Relaxed surfaces of Zr3SiAl2N (Fd-3m)

Miller indices refer to the conventional cell with roughly a = 12.2 Å. A slab's termination, or an adsorbate's site, needn't be the most stable one. Unless it was free, the lattice is the bulk crystal's, which may come from another functional.

A (111) slab (16 Al, 8 N, 8 Si and 24 Zr atoms), relaxed in r2SCAN with the first 18 atoms held:
56
Lattice="8.5756 0 0 -4.2878 7.4267 0 0 0 29.0039" pbc="T T F"
Al -2.144 4.55 13.047
Al -3.563 7.008 13.047
Al -0.724 7.008 13.047
Zr -0.532 2.169 13.192
Zr 4.82 2.169 13.192
Zr 2.144 6.803 13.192
Al 2.144 3.713 13.639
Si 2.144 1.238 14.502
N 6.432 1.238 14.502
Si 0 4.951 14.502
Si 4.288 4.951 14.502
Al -2.144 6.189 15.365
Zr 4.82 0.307 15.811
Zr 8.044 0.307 15.811
Zr 6.432 3.099 15.811
Al 0.724 2.894 15.957
Al 3.563 2.894 15.957
Al 2.144 5.352 15.957
Si 6.432 3.558 7.859
N 2.144 3.661 7.863
Al 6.432 1.161 8.332
Zr 0.492 2.852 8.768
Zr 3.796 2.852 8.768
Al -0.791 5.458 8.888
Zr 2.144 5.459 8.862
Al 5.079 5.458 8.888
Al 2.144 0.332 8.957
Zr 4.826 0.308 10.561
Zr 8.037 0.308 10.561
Zr 6.432 3.069 10.638
N 0.003 2.469 10.95
N 4.285 2.469 10.95
Si -2.144 6.182 11.008
N 2.144 6.176 10.966
Zr 2.144 1.874 11.418
Zr 0.532 4.634 11.432
Zr 3.756 4.634 11.432
Zr 2.144 0.604 17.535
Zr -0.542 5.263 17.555
Zr 4.83 5.263 17.555
Si 2.144 3.757 18.03
N -0.007 7.405 18.043
N 4.294 7.405 18.043
N -2.144 3.716 18.067
Zr -0.549 2.153 18.376
Zr 4.837 2.153 18.376
Zr 2.144 6.799 18.455
Al 2.144 2.139 20.152
Zr -2.144 4.227 20.21
Al 0.763 4.558 20.165
Al 3.525 4.558 20.165
Zr -3.748 7.241 20.188
Zr -0.54 7.241 20.188
Al 6.432 1.109 20.671
Si -0.138 2.416 21.167
Si 4.426 2.416 21.167

A (111) slab (16 Al, 8 N, 8 Si and 24 Zr atoms), relaxed in r2SCAN with the first 21 atoms held:
56
Lattice="8.5756 0 0 -4.2878 7.4267 0 0 0 28.1407" pbc="T T F"
Zr 2.144 1.852 11.442
Zr 0.532 4.644 11.442
Zr 3.756 4.644 11.442
Al -2.144 4.55 13.047
Al -3.563 7.008 13.047
Al -0.724 7.008 13.047
Zr -0.532 2.169 13.192
Zr 4.82 2.169 13.192
Zr 2.144 6.803 13.192
Al 2.144 3.713 13.639
Si 2.144 1.238 14.502
N 6.432 1.238 14.502
Si 0 4.951 14.502
Si 4.288 4.951 14.502
Al -2.144 6.189 15.365
Zr 4.82 0.307 15.811
Zr 8.044 0.307 15.811
Zr 6.432 3.099 15.811
Al 0.724 2.894 15.957
Al 3.563 2.894 15.957
Al 2.144 5.352 15.957
Si 4.373 0.049 7.769
Si 8.49 0.049 7.769
Si 6.432 3.615 7.769
N 2.144 3.713 7.884
Al 6.432 1.238 8.341
Zr 0.513 2.772 8.702
Zr 3.775 2.772 8.702
Zr 2.144 5.597 8.702
Al 2.144 0.355 8.892
Al -0.764 5.392 8.892
Al 5.052 5.392 8.892
Zr 4.845 0.322 10.62
Zr 8.018 0.322 10.62
Zr 6.432 3.07 10.62
N 0.005 2.478 10.932
N 4.283 2.478 10.932
N 2.144 6.183 10.932
Si -2.144 6.189 10.976
Zr 2.144 0.628 17.537
Zr -0.528 5.256 17.537
Zr 4.816 5.256 17.537
N -2.144 3.736 18.005
N -4.268 7.415 18.005
N -0.02 7.415 18.005
Si 2.144 3.713 18.067
Zr -0.559 2.153 18.446
Zr 4.846 2.153 18.446
Zr 2.144 6.834 18.446
Zr -2.144 4.413 20.116
Zr -3.682 7.077 20.116
Zr -0.606 7.077 20.116
Al 2.144 2.129 20.171
Al 0.772 4.505 20.171
Al 3.516 4.505 20.171
Al 6.432 1.238 20.611

A (110) slab (24 Al, 12 N, 12 Si and 36 Zr atoms), relaxed in r2SCAN with the first 28 atoms held:
84
Lattice="8.5756 0 0 0 12.1277 0 0 0 26.4439" pbc="T T F"
Si 0 0 11.788
Si 4.288 0 11.788
Zr 6.432 2.268 11.788
Al 0.724 2.52 11.788
Al 3.563 2.52 11.788
Zr 2.144 5.3 11.788
N 0 6.064 11.788
N 4.288 6.064 11.788
Zr 6.432 6.828 11.788
Al 5.012 9.608 11.788
Al 7.851 9.608 11.788
Zr 2.144 9.86 11.788
Al 2.144 0.512 13.207
Al 6.432 11.615 13.207
Zr 4.82 4.548 13.4
Zr 8.044 4.548 13.4
Zr 0.532 7.58 13.4
Zr 3.756 7.58 13.4
Si 2.144 3.032 13.932
N 6.432 3.032 13.932
N 2.144 9.096 13.932
Si 6.432 9.096 13.932
Zr 4.82 1.516 14.464
Zr 8.044 1.516 14.464
Zr 0.532 10.612 14.464
Zr 3.756 10.612 14.464
Al 2.144 5.552 14.656
Al 6.432 6.576 14.656
Al 0.792 3.565 7.4
Al 3.496 3.565 7.4
Al 5.08 8.563 7.4
Al 7.784 8.563 7.4
Zr 2.144 0.718 7.565
Zr 6.432 3.962 7.64
Zr 2.144 8.166 7.64
Zr 6.432 11.409 7.565
N 0 0 7.695
N 4.288 0 7.695
Si 0 6.064 7.724
Si 4.288 6.064 7.724
Al 2.144 5.498 8.924
Al 6.432 6.629 8.924
Zr 4.794 1.549 9.057
Zr 8.07 1.549 9.057
Zr 0.506 10.579 9.057
Zr 3.782 10.579 9.057
Si 2.144 2.985 9.592
N 6.432 3.091 9.584
N 2.144 9.037 9.584
Si 6.432 9.143 9.592
Zr 4.824 4.573 10.204
Zr 8.039 4.573 10.204
Zr 0.536 7.554 10.204
Zr 3.752 7.554 10.204
Al 2.144 0.486 10.365
Al 6.432 11.641 10.365
N 0 0 16.119
N 4.288 0 16.119
Zr 2.144 0.74 16.061
Al 0.724 3.553 16.072
Al 3.563 3.553 16.072
Zr 6.432 3.82 16.071
Si 0 6.064 16.141
Si 4.288 6.064 16.141
Zr 2.144 8.308 16.071
Al 5.012 8.575 16.072
Al 7.851 8.575 16.072
Zr 6.432 11.388 16.061
Zr 4.843 1.566 17.697
Zr 8.02 1.566 17.697
Al 2.144 5.54 17.69
Al 6.432 6.587 17.69
Zr 0.556 10.561 17.697
Zr 3.732 10.561 17.697
Si 2.144 2.869 18.182
Si 6.432 9.259 18.182
N 6.432 3.097 18.307
N 2.144 9.031 18.307
Zr 4.722 4.496 18.554
Zr 8.142 4.496 18.554
Zr 0.434 7.632 18.554
Zr 3.854 7.632 18.554
Al 2.144 0.542 18.949
Al 6.432 11.585 18.949

A (211) slab (40 Al, 20 N, 20 Si and 60 Zr atoms), relaxed in r2SCAN with the first 52 atoms held:
140
Lattice="8.5756 0 0 0 21.0058 0 0 0 27.3778" pbc="T T F"
Zr 4.82 1.309 11.52
Zr 8.044 1.309 11.52
Zr 4.82 17.064 11.52
Zr 8.044 17.064 11.52
Al 5.012 8.457 11.632
Al 7.851 8.457 11.632
Al 2.144 15.459 11.615
Zr 2.144 3.06 11.837
Zr 2.144 8.311 11.837
Si 2.144 0 12.451
N 6.432 0 12.451
Al 6.432 6.139 12.451
N 2.144 10.503 12.451
Si 6.432 10.503 12.451
Al 6.432 14.867 12.451
Zr 2.144 12.694 13.065
Zr 2.144 17.946 13.065
Al 2.144 5.547 13.288
Al 5.012 12.549 13.271
Al 7.851 12.549 13.271
Zr 4.82 3.942 13.382
Zr 8.044 3.942 13.382
Zr 4.82 19.696 13.382
Zr 8.044 19.696 13.382
Si 0 7.002 13.689
Si 4.288 7.002 13.689
N 0 17.505 13.689
N 4.288 17.505 13.689
Zr 0.532 10.062 13.996
Zr 3.756 10.062 13.996
Zr 0.532 15.313 13.996
Zr 3.756 15.313 13.996
Al 0.724 1.455 14.107
Al 3.563 1.455 14.107
Al 6.432 8.457 14.09
Zr 6.432 1.309 14.313
Zr 6.432 17.064 14.313
Si 2.144 3.501 14.927
N 6.432 3.501 14.927
Al 2.144 7.865 14.927
N 2.144 14.004 14.927
Si 6.432 14.004 14.927
Al 2.144 20.143 14.927
Zr 6.432 5.692 15.541
Zr 6.432 10.944 15.541
Al 0.724 5.547 15.746
Al 3.563 5.547 15.746
Al 6.432 19.551 15.763
Zr 0.532 12.694 15.857
Zr 3.756 12.694 15.857
Zr 0.532 17.946 15.857
Zr 3.756 17.946 15.857
Al 6.432 20.209 7.528
Si 2.144 13.496 7.588
N 2.144 3.662 7.815
Zr 2.144 5.65 8.144
Al 5.091 5.66 8.249
Al 7.772 5.66 8.249
Zr 2.144 10.837 8.293
Al 2.144 19.633 8.437
Zr 4.707 12.646 8.549
Zr 8.156 12.646 8.549
Zr 4.698 18.105 8.543
Zr 8.165 18.105 8.543
N 4.326 10.476 8.704
N 8.537 10.476 8.704
Al 6.432 1.591 8.931
Al 0.708 15.372 8.858
Al 3.58 15.372 8.858
Si 4.447 0.007 8.969
Si 8.417 0.007 8.969
Zr 0.589 3.033 9.024
Zr 3.699 3.033 9.024
Zr 0.525 8.357 9.082
Zr 3.762 8.357 9.082
Zr 6.432 10.116 9.458
Zr 6.432 15.276 9.533
N 6.432 17.529 9.85
N 2.144 7.029 9.91
Si 6.432 7.094 9.883
Al 2.144 0.82 10.017
Al 2.144 13.082 10.033
Si 2.144 17.46 10.053
Zr 6.432 3.974 10.556
Zr 6.432 19.69 10.596
Al 6.432 12.576 10.769
Al 0.737 19.532 10.843
Al 3.551 19.532 10.843
Zr 0.549 5.679 10.878
Zr 3.739 5.679 10.878
Zr 0.51 10.95 10.967
Zr 3.777 10.95 10.967
N 0.004 3.484 11.149
N 4.284 3.484 11.149
Si 0 14.043 11.172
Si 4.288 14.043 11.172
Si 4.323 0.006 16.179
Si 8.54 0.006 16.179
N 4.296 10.522 16.215
N 8.567 10.522 16.215
Zr 4.81 3.055 16.422
Zr 8.053 3.055 16.422
Zr 4.821 8.312 16.427
Zr 8.042 8.312 16.427
Al 2.144 1.476 16.514
Al 5.017 15.452 16.533
Al 7.846 15.452 16.533
Zr 2.144 10.068 16.73
Zr 2.144 15.337 16.766
Si 6.432 17.487 17.24
N 6.432 7.033 17.434
Al 6.432 13.12 17.472
N 2.144 17.498 17.496
Al 6.432 0.876 17.627
Si 2.144 6.912 17.551
Zr 2.144 3.919 17.908
Zr 2.144 19.761 18.109
Zr 4.806 5.719 18.292
Zr 8.058 5.719 18.292
Al 2.144 12.532 18.332
Al 5.059 19.607 18.336
Al 7.805 19.607 18.336
Zr 4.728 10.929 18.353
Zr 8.136 10.929 18.353
Si 0.142 14.041 18.458
Si 4.146 14.041 18.458
N 0.039 3.589 18.676
N 4.249 3.589 18.676
Zr 0.54 1.386 18.832
Zr 3.748 1.386 18.832
Zr 0.408 16.958 18.807
Zr 3.879 16.958 18.807
Al 6.432 15.403 18.959
Zr 6.432 3.332 19.055
Zr 6.432 8.389 19.128
Al 0.724 8.388 19.166
Al 3.564 8.388 19.166
N 2.144 0.328 19.498
Si 2.144 10.389 19.542
Al 2.144 14.904 19.861

A (331) slab (32 Al, 16 N, 16 Si and 48 Zr atoms), relaxed in r2SCAN with the first 60 atoms held:
112
Lattice="8.5756 0 0 4.2878 18.6901 0 0 0 29.1656" pbc="T T F"
Si 2.144 4.427 11.801
N 6.432 4.427 11.801
Si 4.288 13.772 11.801
Si 8.576 13.772 11.801
Zr 4.82 6.024 11.97
Zr 8.044 6.024 11.97
Zr 10.719 11.564 12.321
Zr 4.82 18.568 12.326
Zr 8.044 18.568 12.326
Al 5.012 11.319 12.379
Al 7.851 11.319 12.379
Zr 6.432 8.613 13.016
Al 2.144 2.14 13.084
Al 10.719 14.596 13.065
N 4.288 7.869 13.192
N 8.576 7.869 13.192
N 6.432 17.215 13.192
Si 10.719 17.215 13.192
Al 6.432 1.143 13.319
Al 6.432 13.599 13.3
Zr 2.144 7.126 13.367
Al 3.563 4.42 14.005
Al 9.3 4.42 14.005
Zr 6.432 4.175 14.062
Zr 4.82 15.861 14.057
Zr 8.044 15.861 14.057
Zr 3.756 9.715 14.413
Zr 9.107 9.715 14.413
Si 4.288 1.967 14.583
Si 8.576 1.967 14.583
Si 6.432 11.312 14.583
N 10.719 11.312 14.583
Zr 3.756 12.91 14.753
Zr 9.107 12.91 14.753
Zr 4.82 6.764 15.109
Zr 8.044 6.764 15.109
Zr 6.432 18.45 15.103
Al 9.3 18.205 15.161
Al 12.139 18.205 15.161
Al 2.144 2.792 15.847
Zr 10.719 15.499 15.799
Al 6.432 9.026 15.866
Si 2.144 5.41 15.974
N 6.432 5.41 15.974
N 4.288 14.755 15.974
N 8.576 14.755 15.974
Al 6.432 1.794 16.082
Al 2.144 8.029 16.101
Zr 6.432 14.012 16.149
Zr 4.82 4.057 16.839
Zr 8.044 4.057 16.839
Zr 10.719 11.061 16.845
Al 5.012 11.306 16.787
Al 7.851 11.306 16.787
Zr 4.82 16.601 17.195
Zr 8.044 16.601 17.195
Si 4.288 8.853 17.365
Si 8.576 8.853 17.365
N 6.432 18.198 17.365
Si 10.719 18.198 17.365
Al 2.152 0.748 7.524
Al 10.723 18.676 7.704
Si 2.174 3.156 7.896
Zr 4.703 2.108 8.499
Zr 8.175 2.095 8.503
Si 10.723 16.669 9.086
Zr 4.705 17.886 9.166
Zr 8.163 17.889 9.167
Si 8.437 6.839 9.319
Al 3.542 4.533 9.521
Al 9.333 4.5 9.484
Zr 6.503 4.716 9.588
Al 6.322 7.674 10.23
Zr 2.145 1.707 10.336
N 4.287 0.999 10.372
N 8.585 0.996 10.381
Al 2.158 6.729 10.404
Si 6.409 10.105 10.643
Zr 6.433 0.357 10.652
Al 9.321 16.163 11.122
Al 12.118 16.158 11.122
Zr 9.009 8.921 11.248
Zr 3.838 8.995 11.313
Zr 6.431 15.898 11.332
Zr 4.817 2.839 11.665
Zr 8.058 2.827 11.667
Zr 0.543 1.088 17.556
Zr 3.763 1.097 17.551
Zr 3.659 13.633 17.825
Al 9.371 6.418 17.948
Zr 6.426 6.708 17.943
Zr 9.163 13.712 17.942
Al 3.491 6.422 17.954
N 10.691 12.426 18.396
Zr 2.145 3.695 18.56
N 8.582 2.957 18.746
N 4.296 2.947 18.757
Al 10.768 15.983 18.766
Zr 6.439 2.223 18.92
Al 6.357 14.896 18.907
Al 12.105 18.155 19.544
Al 9.42 18.183 19.629
Zr 6.533 17.977 19.653
Si 8.451 15.817 19.829
N 6.437 6.109 19.93
Zr 7.961 4.749 19.968
Zr 4.906 4.755 19.964
Zr 0.626 1.885 20.638
Zr 3.686 1.894 20.649
N 2.141 0.657 21.204
Al 2.143 4.373 21.216
Al 6.434 2.727 21.606
